Relaxed surfaces of STeSr2 (R-3m)

Miller indices refer to the conventional cell with roughly a = 4.5 Å, c = 22.2 Å. A slab's termination, or an adsorbate's site, needn't be the most stable one. Unless it was free, the lattice is the bulk crystal's, which may come from another functional.

A (10-14) slab (5 S, 10 Sr and 5 Te atoms), relaxed in r2SCAN+rVV10:
20
Lattice="4.4706 0 0 0 8.989 0 0 0 28.2777" pbc="T T F"
Te 2.235 2.255 7.604
Sr 0 4.687 7.797
S 2.235 6.79 7.909
Sr 0 8.862 7.951
Sr 2.235 6.889 10.89
S 0 0.017 10.959
Sr 2.235 2.107 10.993
Te 0 4.485 10.992
Sr 0 0.137 14.025
S 2.235 2.223 14.139
Te 2.235 6.718 14.139
Sr 0 4.31 14.253
Sr 2.235 2.34 17.285
S 0 4.43 17.319
Te 0 8.951 17.286
Sr 2.235 6.547 17.388
Sr 0 4.574 20.326
S 2.235 6.646 20.369
Sr 0 8.749 20.481
Te 2.235 2.192 20.674
